Relaxed structures from a DFT study of these cases:
- tetrakis(dimethylamido)hafnium adsorbed on a full inhibitor layer of butylphosphonic acid (bound by BuPO3H2 → PC4H10O3* + H*; 3.8 per nm²) on bare C54-TiSi2(001)
- the reaction [C4H10O3P]H* + Hf(NMe2)4 → [C4H10O3P]Hf(NMe2)3* + HNMe2 (Hf(NMe2)4 = tetrakis(dimethylamido)hafnium) at a full inhibitor layer of butylphosphonic acid (bound by BuPO3H2 → PC4H10O3* + H*; 3.8 per nm²) on bare C54-TiSi2(001)
- the reaction Hf(NMe2)4 → C8H23HfN4* + H* (by C-H scission; Hf(NMe2)4 = tetrakis(dimethylamido)hafnium) at a full inhibitor layer of butylphosphonic acid (bound by BuPO3H2 → PC4H10O3* + H*; 3.8 per nm²) on bare C54-TiSi2(001)
- the reaction Hf(NMe2)4 → Hf(NMe2)3* + NMe2* (Hf(NMe2)4 = tetrakis(dimethylamido)hafnium) at a full inhibitor layer of butylphosphonic acid (bound by BuPO3H2 → PC4H10O3* + H*; 3.8 per nm²) on bare C54-TiSi2(001)
- tetrakis(dimethylamido)hafnium adsorbed on a full inhibitor layer of butylphosphonic acid (bound by BuPO3H2 → PC4H10O3* + H*; 3.8 per nm²), less one molecule per cell, on bare C54-TiSi2(001)
- the reaction [C4H9O3P]H* + Hf(NMe2)4 → [C4H9O3P]Hf(NMe2)3* + HNMe2 (Hf(NMe2)4 = tetrakis(dimethylamido)hafnium) at a full inhibitor layer of butylphosphonic acid (bound by BuPO3H2 → PC4H10O3* + H*; 3.8 per nm²), less one molecule per cell, on bare C54-TiSi2(001)
- the reaction Hf(NMe2)4 → C8H23HfN4* + H* (by C-H scission; Hf(NMe2)4 = tetrakis(dimethylamido)hafnium) at a full inhibitor layer of butylphosphonic acid (bound by BuPO3H2 → PC4H10O3* + H*; 3.8 per nm²), less one molecule per cell, on bare C54-TiSi2(001)

They can include metastable forms and reference structures, such as a clean host or a free molecule. Learned potentials proposed many of the starting structures, and made any amorphous part.

A slab (C20H55O15P5Si64Ti32), relaxed in r2SCAN+rVV10 with the first 48 atoms held:
191
Lattice="12.5473 0 0 -1.763 12.492 0 0 0 30" pbc="T T F"
Si 4.962 0.254 6
Ti 2.242 0.781 6
Si 12.07 1.307 6
Si 9.447 1.816 6
Ti 6.727 2.342 6
Si 4.008 2.869 6
Si 1.384 3.377 6
Ti 11.212 3.904 6
Si 8.493 4.43 6
Si 5.869 4.939 6
Ti 3.15 5.465 6
Si 0.43 5.992 6
Si 10.354 6.5 6
Ti 7.634 7.027 6
Si 4.915 7.553 6
Si 2.292 8.062 6
Ti -0.428 8.588 6
Si 9.4 9.115 6
Si 6.776 9.623 6
Ti 4.057 10.15 6
Si 1.338 10.676 6
Si -1.286 11.184 6
Ti 8.542 11.711 6
Si 5.822 12.238 6
Ti 0 0 8.127
Si 9.828 0.527 8.127
Si 7.204 1.035 8.127
Ti 4.485 1.562 8.127
Si 1.765 2.088 8.127
Si 11.689 2.596 8.127
Ti 8.97 3.123 8.127
Si 6.25 3.65 8.127
Si 3.627 4.158 8.127
Ti 0.907 4.684 8.127
Si 10.735 5.211 8.127
Si 8.112 5.719 8.127
Ti 5.392 6.246 8.127
Si 2.673 6.773 8.127
Si 0.049 7.281 8.127
Ti 9.877 7.808 8.127
Si 7.158 8.334 8.127
Si 4.534 8.842 8.127
Ti 1.815 9.369 8.127
Si -0.905 9.896 8.127
Si 9.019 10.404 8.127
Ti 6.299 10.931 8.127
Si 3.58 11.457 8.127
Si 0.956 11.965 8.127
Si 8.169 2.037 10.218
Si 5.248 2.712 10.228
Ti 2.687 3.132 10.231
Si 9.881 4.219 10.237
Ti 3.614 7.785 10.227
Ti 8.088 9.37 10.213
Si 3.585 0.525 10.328
Si 0.919 1.041 10.269
Si 0.004 3.628 10.25
Si 4.446 5.252 10.3
Si 1.836 5.694 10.311
Ti 11.662 6.259 10.268
Si 8.916 6.817 10.282
Si 6.306 7.318 10.252
Si 0.905 8.257 10.268
Si 10.818 8.858 10.263
Si 5.334 9.911 10.277
Si 2.756 10.348 10.291
Ti 0.05 10.903 10.322
Si 9.911 11.407 10.267
Si 7.259 11.907 10.305
Ti 10.761 1.532 10.373
Ti 7.179 4.657 10.417
Ti 4.506 12.475 10.395
Si 6.644 2.217 12.028
H 3.938 12.105 12.16
Si 2.944 1.789 12.324
Si 10.235 3.079 12.281
Si -0.367 4.832 12.28
Si 6.695 6.218 12.341
Si 0.593 9.395 12.349
Si 2.152 4.352 12.389
Ti 9.562 5.596 12.435
Si 4.075 6.549 12.379
Si 11.183 7.592 12.382
Si 8.586 8.139 12.372
Ti 5.842 8.654 12.428
Si 3.156 9.052 12.382
Si 7.783 10.597 12.38
Si -0.555 12.361 12.354
Si 11.242 0.062 12.467
Ti 8.717 0.823 12.477
Ti 0.378 2.347 12.538
Si 5.394 11.195 12.505
Ti 2.117 11.576 12.483
Ti 4.756 3.952 12.566
Ti 1.394 6.938 12.584
Ti 10.384 10.109 12.57
Si 8.093 3.747 13.228
H 4.071 2.12 13.322
H 10.707 6.593 13.63
H 5.672 12.301 13.645
H 8.956 5.041 14.029
O 10.511 0.559 14.063
O 2.444 11.818 14.327
O -0.154 2.206 14.409
O 5.011 4.032 14.506
O 10.583 10.158 14.518
O 1.326 6.803 14.557
O 7.456 3.545 14.781
H 5.223 8.566 14.849
H 5.853 6.271 14.955
H 6.995 8.855 14.979
H 3.636 5.324 15.094
P 11.332 1.38 15.166
H 9.981 3.334 15.291
H 7.508 6.326 15.504
H 9.866 7.583 15.503
C 6.059 8.762 15.544
H 1.887 0.38 15.627
P 6.076 3.603 15.556
H 3.234 1.509 15.657
P 2.149 6.84 15.825
C 10.16 2.479 15.947
O 3.216 5.696 15.896
C 6.47 6.308 15.859
P 10.884 9.656 15.921
P 2.249 11.834 15.857
H 9.211 1.937 16.03
O 2.954 8.157 15.999
O -0.225 9.071 16.03
H 5.849 9.73 16.002
H 2.512 9.066 16.109
O 11.931 0.494 16.202
C 2.811 0.629 16.16
H 8.771 8.765 16.201
H 0.533 9.748 16.159
O 5.795 2.335 16.273
C 9.765 8.319 16.309
H 5.588 0.733 16.394
O 1.852 10.466 16.379
O 3.593 12.257 16.532
C 6.134 7.62 16.558
H 10.457 11.738 16.585
C 6.219 5.025 16.655
O 10.741 10.781 16.955
H 1.003 2.355 17.062
H 0.577 5.635 17.091
H 5.168 7.53 17.061
H 11.518 3.573 17.225
H 5.268 5.083 17.192
C 10.615 2.958 17.324
C 1.159 6.546 17.273
H 0.456 7.379 17.329
H 6.874 7.852 17.333
H 2.559 3.093 17.406
H 9.268 4.624 17.39
H 7 4.823 17.391
C 2.523 0.958 17.624
C 1.854 2.324 17.747
H 9.103 6.894 17.745
H 10.838 7.094 17.737
C 9.895 7.649 17.681
H 10.894 2.098 17.939
H 1.875 0.185 18.048
C 9.522 3.76 18.015
H 8.616 3.144 18.072
H 3.454 0.953 18.201
H 2.532 5.494 18.567
C 1.979 6.438 18.561
H 2.725 7.24 18.595
H 8.911 9.247 18.734
C 9.776 8.59 18.877
H 10.643 9.254 18.913
C 1.389 2.621 19.165
H 0.896 3.594 19.232
C 9.929 4.218 19.406
H 10.804 4.871 19.359
H 0.676 1.866 19.504
H 0.303 5.775 19.735
C 1.094 6.531 19.798
H 0.588 7.503 19.8
H 2.228 2.623 19.866
H 9.131 4.772 19.902
H 10.189 3.364 20.037
H 8.739 7.222 20.203
C 9.642 7.838 20.192
H 10.494 7.173 20.357
H 9.587 8.525 21.038
H 2.35 5.361 21.118
C 1.879 6.346 21.087
H 2.67 7.095 21.172
H 1.237 6.437 21.964

A slab (C28H79HfN4O15P5Si64Ti32), relaxed in r2SCAN+rVV10 with the first 48 atoms held:
228
Lattice="12.5473 0 0 -1.763 12.492 0 0 0 30" pbc="T T F"
Si 4.962 0.254 6
Ti 2.242 0.781 6
Si 12.07 1.307 6
Si 9.447 1.816 6
Ti 6.727 2.342 6
Si 4.008 2.869 6
Si 1.384 3.377 6
Ti 11.212 3.904 6
Si 8.493 4.43 6
Si 5.869 4.939 6
Ti 3.15 5.465 6
Si 0.43 5.992 6
Si 10.354 6.5 6
Ti 7.634 7.027 6
Si 4.915 7.553 6
Si 2.292 8.062 6
Ti -0.428 8.588 6
Si 9.4 9.115 6
Si 6.776 9.623 6
Ti 4.057 10.15 6
Si 1.338 10.676 6
Si -1.286 11.184 6
Ti 8.542 11.711 6
Si 5.822 12.238 6
Ti 0 0 8.127
Si 9.828 0.527 8.127
Si 7.204 1.035 8.127
Ti 4.485 1.562 8.127
Si 1.765 2.088 8.127
Si 11.689 2.596 8.127
Ti 8.97 3.123 8.127
Si 6.25 3.65 8.127
Si 3.627 4.158 8.127
Ti 0.907 4.684 8.127
Si 10.735 5.211 8.127
Si 8.112 5.719 8.127
Ti 5.392 6.246 8.127
Si 2.673 6.773 8.127
Si 0.049 7.281 8.127
Ti 9.877 7.808 8.127
Si 7.158 8.334 8.127
Si 4.534 8.842 8.127
Ti 1.815 9.369 8.127
Si -0.905 9.896 8.127
Si 9.019 10.404 8.127
Ti 6.299 10.931 8.127
Si 3.58 11.457 8.127
Si 0.956 11.965 8.127
Si 8.171 2.001 10.217
Ti 2.678 3.126 10.234
Si 9.869 4.247 10.209
Ti 8.064 9.38 10.212
Si 9.924 11.362 10.208
Si 3.58 0.539 10.346
Si 0.914 1.033 10.268
Ti 10.759 1.559 10.319
Si 5.248 2.714 10.262
Si -0.009 3.627 10.259
Si 4.46 5.212 10.303
Si 1.84 5.666 10.329
Ti -0.873 6.263 10.272
Si 8.909 6.839 10.265
Si 6.298 7.308 10.256
Ti 3.61 7.78 10.277
Si 0.902 8.274 10.272
Si 10.81 8.859 10.263
Si 5.327 9.915 10.279
Si 2.739 10.384 10.279
Ti 0.057 10.901 10.294
Si 7.249 11.925 10.337
Ti 7.188 4.659 10.413
Ti 4.505 12.484 10.386
Si 6.699 2.199 12.039
Si 11.317 0.009 12.213
Si 10.207 3.134 12.234
H 3.93 12.183 12.157
Si 2.882 1.823 12.343
Si -0.354 4.823 12.3
Si -0.491 12.32 12.345
Ti 9.569 5.624 12.385
Si 6.655 6.205 12.354
Si 4.07 6.406 12.367
Si 11.193 7.603 12.384
Si 8.549 8.129 12.361
Ti 5.824 8.647 12.424
Si 3.12 9.178 12.355
Si 0.562 9.427 12.359
Si 7.736 10.57 12.409
Ti 0.286 2.27 12.546
Si 2.138 4.294 12.452
Si 5.356 11.214 12.514
Ti 2.109 11.611 12.519
Ti 1.381 6.952 12.579
Ti 10.365 10.113 12.58
Ti 8.835 0.832 12.673
Ti 4.775 3.894 12.665
Si 8.017 3.894 13.149
H 4.012 2.089 13.346
H 10.683 6.63 13.626
H 5.59 12.257 13.677
H 8.786 5.258 13.937
O 12.093 1.903 14.338
O 9.634 1.224 14.447
O 2.353 12 14.376
O 1.332 6.896 14.499
O 10.458 10.116 14.483
O 5.128 3.707 14.632
H 4.934 8.247 14.638
O 7.616 3.543 14.748
H 6.651 8.847 14.752
H 5.802 6.104 14.876
H 10.046 4.07 15.078
P 10.832 1.811 15.226
H 3.223 5.369 15.256
C 5.726 8.62 15.309
H 1.491 0.418 15.399
H 7.463 6.37 15.361
H 2.697 1.688 15.57
P 6.302 3.53 15.623
C 6.443 6.263 15.747
H 5.342 9.555 15.713
C 10.575 3.485 15.832
P 2.081 7.152 15.817
H 7.837 0.244 15.934
H 11.587 3.904 15.878
O 3.312 6.128 15.853
H 9.177 8.068 15.882
P 1.944 12.124 15.857
C 2.328 0.754 16.019
O 2.639 8.526 16.004
P 10.508 10.018 16.011
H 6.731 11.09 15.996
H 2.017 9.847 16.132
O 1.438 10.695 16.303
C 5.987 7.567 16.383
O -0.728 9.258 16.431
H 8.276 9.483 16.424
H 0.058 9.864 16.421
H 11.561 0.006 16.477
O 11.069 0.965 16.48
O 6.321 2.289 16.467
C 6.341 5.02 16.624
C 9.208 8.926 16.564
C 6.432 11.954 16.603
O 4.836 0.103 16.718
O 10.458 11.361 16.672
H 0.351 2.346 16.824
H 0.001 7.067 16.901
H 5.062 7.405 16.939
H 8.884 3.212 17.145
H 0.913 5.57 17.131
H 9.286 5.662 17.078
C 0.986 6.664 17.149
H 6.732 7.929 17.096
H 4.615 11.203 17.08
H 7.316 12.316 17.12
C 9.908 3.598 17.193
H 5.4 5.027 17.178
H 7.144 4.934 17.36
C 1.88 0.994 17.466
H 1.757 3.15 17.466
C 1.093 2.293 17.617
N 5.389 11.628 17.582
H 3.766 2.986 17.653
C 9.898 5.023 17.728
H 10.915 5.429 17.677
H 1.253 0.156 17.778
H 10.444 2.964 17.899
C 9.361 8.469 18.018
H 2.747 1.007 18.136
H 10.227 7.805 18.088
H 6.309 9.799 18.179
H 9.089 1.386 18.347
H 8.49 7.855 18.274
Hf 5.91 1.163 18.383
H 3.983 4.545 18.452
C 1.434 7.168 18.52
H 1.496 8.261 18.493
H 2.916 10.791 18.511
C 4.002 3.454 18.615
C 5.862 10.702 18.614
H 2.445 6.806 18.744
H 10.46 10.093 18.916
H 8.737 10.35 18.868
C 0.403 2.391 18.969
C 9.5 9.586 19.049
H 12.211 1.593 19.078
N 5.273 2.989 19.109
H -0.116 3.346 19.089
C 9.4 5.07 19.166
H 1.326 11.153 19.173
H 6.607 11.203 19.228
H 3.169 3.232 19.304
H 8.406 4.622 19.255
H 5.031 10.413 19.256
C 8.906 1.276 19.413
H -0.534 7.061 19.366
C 2.409 11.242 19.363
N 4.569 0.128 19.569
H 9.347 6.089 19.551
C 0.48 6.739 19.628
N 7.499 1.178 19.707
H 0.451 5.644 19.677
H 9.474 0.391 19.758
H 1.119 2.297 19.789
H 10.068 4.503 19.819
H 5.854 4.878 19.847
H 9.365 2.143 19.915
C 5.747 3.83 20.178
H 2.628 10.628 20.252
H 6.715 3.482 20.534
C 9.385 9.057 20.471
H 2.757 0.573 20.563
H 8.416 8.579 20.638
C 3.848 0.65 20.71
H 10.159 8.313 20.678
H 4.097 1.695 20.886
H 5.051 3.849 21.036
C 0.866 7.313 20.983
H 0.862 8.405 20.958
C 7.326 0.961 21.128
H 9.494 9.858 21.204
H 1.87 6.991 21.271
H 6.275 0.959 21.408
H 5.999 12.49 21.447
H 4.077 0.083 21.627
H 7.833 1.743 21.718
H 0.176 6.993 21.765

A slab (C26H72HfN3O15P5Si64Ti32), relaxed in r2SCAN+rVV10 with the first 48 atoms held:
218
Lattice="12.5473 0 0 -1.763 12.492 0 0 0 30" pbc="T T F"
Si 4.962 0.254 6
Ti 2.242 0.781 6
Si 12.07 1.307 6
Si 9.447 1.816 6
Ti 6.727 2.342 6
Si 4.008 2.869 6
Si 1.384 3.377 6
Ti 11.212 3.904 6
Si 8.493 4.43 6
Si 5.869 4.939 6
Ti 3.15 5.465 6
Si 0.43 5.992 6
Si 10.354 6.5 6
Ti 7.634 7.027 6
Si 4.915 7.553 6
Si 2.292 8.062 6
Ti -0.428 8.588 6
Si 9.4 9.115 6
Si 6.776 9.623 6
Ti 4.057 10.15 6
Si 1.338 10.676 6
Si -1.286 11.184 6
Ti 8.542 11.711 6
Si 5.822 12.238 6
Ti 0 0 8.127
Si 9.828 0.527 8.127
Si 7.204 1.035 8.127
Ti 4.485 1.562 8.127
Si 1.765 2.088 8.127
Si 11.689 2.596 8.127
Ti 8.97 3.123 8.127
Si 6.25 3.65 8.127
Si 3.627 4.158 8.127
Ti 0.907 4.684 8.127
Si 10.735 5.211 8.127
Si 8.112 5.719 8.127
Ti 5.392 6.246 8.127
Si 2.673 6.773 8.127
Si 0.049 7.281 8.127
Ti 9.877 7.808 8.127
Si 7.158 8.334 8.127
Si 4.534 8.842 8.127
Ti 1.815 9.369 8.127
Si -0.905 9.896 8.127
Si 9.019 10.404 8.127
Ti 6.299 10.931 8.127
Si 3.58 11.457 8.127
Si 0.956 11.965 8.127
Si 8.166 2.004 10.232
Ti 2.684 3.129 10.234
Si 9.867 4.244 10.226
Ti 3.61 7.779 10.228
Ti 8.067 9.381 10.214
Si 9.922 11.369 10.21
Si 3.583 0.539 10.342
Si 0.909 1.039 10.265
Ti 10.755 1.564 10.322
Si 5.254 2.717 10.258
Si -0.009 3.623 10.258
Si 4.442 5.244 10.31
Si 1.841 5.675 10.32
Ti -0.882 6.26 10.275
Si 8.909 6.836 10.279
Si 6.303 7.314 10.256
Si 0.906 8.255 10.266
Si 10.814 8.859 10.265
Si 5.326 9.912 10.277
Si 2.76 10.35 10.287
Ti 0.064 10.893 10.303
Ti 7.181 4.663 10.406
Si 7.245 11.934 10.351
Ti 4.502 12.48 10.396
Si 6.701 2.217 12.062
Si 11.324 0.019 12.215
H 3.945 12.144 12.165
Si 10.166 3.123 12.264
Si -0.382 4.806 12.295
Si 0.582 9.389 12.349
Si -0.482 12.34 12.336
Si 2.9 1.82 12.351
Si 2.113 4.3 12.427
Ti 9.559 5.62 12.419
Si 6.647 6.202 12.353
Si 4.054 6.532 12.382
Si 11.181 7.61 12.388
Si 8.555 8.143 12.374
Ti 5.829 8.659 12.433
Si 3.143 9.061 12.373
Si 7.762 10.573 12.416
Si 5.389 11.218 12.521
Ti 2.111 11.572 12.482
Ti 0.289 2.269 12.55
Ti 4.757 3.949 12.601
Ti 1.382 6.931 12.579
Ti 10.378 10.126 12.582
Ti 8.861 0.825 12.74
Si 7.967 3.93 13.215
H 4.032 2.108 13.351
H 10.686 6.631 13.636
H 5.606 12.251 13.701
H 8.814 5.23 14.004
O 12.114 1.964 14.342
O 2.398 11.773 14.318
O 9.701 1.14 14.514
O 1.258 6.824 14.535
O 10.554 10.206 14.475
O 5.001 3.986 14.573
H 5.04 8.444 14.633
O 7.468 3.594 14.805
H 6.753 9.014 14.847
H 5.93 6.312 14.861
H 3.476 5.447 15.119
P 10.908 1.733 15.286
H 10.049 3.96 15.258
C 5.802 8.799 15.354
H 1.831 0.393 15.498
H 7.529 6.506 15.533
H 3.172 1.535 15.556
P 6.111 3.702 15.607
H 5.413 9.738 15.747
C 6.472 6.426 15.807
P 2.013 6.943 15.844
H 9.458 8.035 15.771
O 3.151 5.853 15.943
P 2.178 11.857 15.85
C 10.549 3.335 16.003
O 2.738 8.286 16.034
P 10.723 9.998 15.988
C 2.729 0.668 16.063
H 11.541 3.781 16.156
H 2.286 9.23 16.151
H 5.966 11.808 16.22
O -0.49 9.227 16.261
H 8.49 9.394 16.335
H 0.322 9.839 16.314
O 5.893 2.468 16.429
C 5.978 7.729 16.427
O 1.682 10.512 16.379
O 11.288 0.855 16.472
C 9.434 8.861 16.493
O 3.489 12.287 16.488
H 10.062 12.385 16.494
C 6.229 5.167 16.636
H 0.82 2.309 16.706
O 10.724 11.301 16.739
H 7.649 11.946 16.732
H 5.013 7.562 16.911
H -0.029 7.025 16.992
H 5.264 5.238 17.142
C 6.626 11.789 17.091
H 8.784 2.883 17.167
H 9.155 5.368 17.223
H 0.812 5.485 17.226
C 0.939 6.574 17.219
H 6.666 8.084 17.202
H 2.217 3.176 17.31
C 9.781 3.312 17.317
H 6.983 4.998 17.407
C 2.345 1.033 17.493
C 1.545 2.335 17.523
H 6.58 10.777 17.532
H 1.751 0.221 17.923
C 9.674 4.703 17.925
C 9.529 8.339 17.928
N 8.008 0.319 18.05
Hf 6.075 0.935 18.028
H 10.292 2.648 18.019
H 10.68 5.125 18.043
H 3.234 1.134 18.131
H 8.745 7.584 18.065
H 10.479 7.81 18.059
H 4.319 3.596 18.235
H 1.526 8.177 18.524
H 4.57 10.512 18.455
C 1.472 7.085 18.559
H 2.497 6.73 18.72
H 9.973 0.451 18.793
C 0.817 2.549 18.841
H 0.235 3.475 18.834
H 8.467 9.982 18.815
H 2.906 10.113 18.889
H 10.204 10.124 18.93
H 0.122 1.726 19.027
C 9.381 9.408 19.005
C 8.94 0.372 19.157
C 4.749 3.553 19.238
H 7.978 4.216 19.188
C 3.797 10.675 19.212
N 5.709 2.482 19.343
C 8.965 4.681 19.272
N 3.512 12.085 19.379
H 5.194 4.537 19.461
H -0.44 6.949 19.527
H 1.514 2.599 19.682
H 8.841 5.684 19.686
C 0.596 6.655 19.73
H 8.743 1.238 19.791
H 0.597 5.562 19.802
H 7.115 11.961 19.786
H 3.916 3.419 19.95
H 9.535 4.091 19.995
H 1.55 11.725 20.082
H 4.15 10.219 20.151
C 9.334 8.807 20.402
C 2.47 12.269 20.359
H 3.975 0.832 20.459
H 8.485 8.127 20.511
H 10.243 8.237 20.616
C 6.209 2.388 20.701
H 6.819 1.491 20.833
H 6.822 3.261 20.971
C 1.059 7.265 21.045
H 1.028 8.356 21.001
H 9.241 9.58 21.165
H 2.087 6.973 21.27
H 5.389 2.331 21.434
H 2.771 11.896 21.352
H 0.431 6.943 21.877
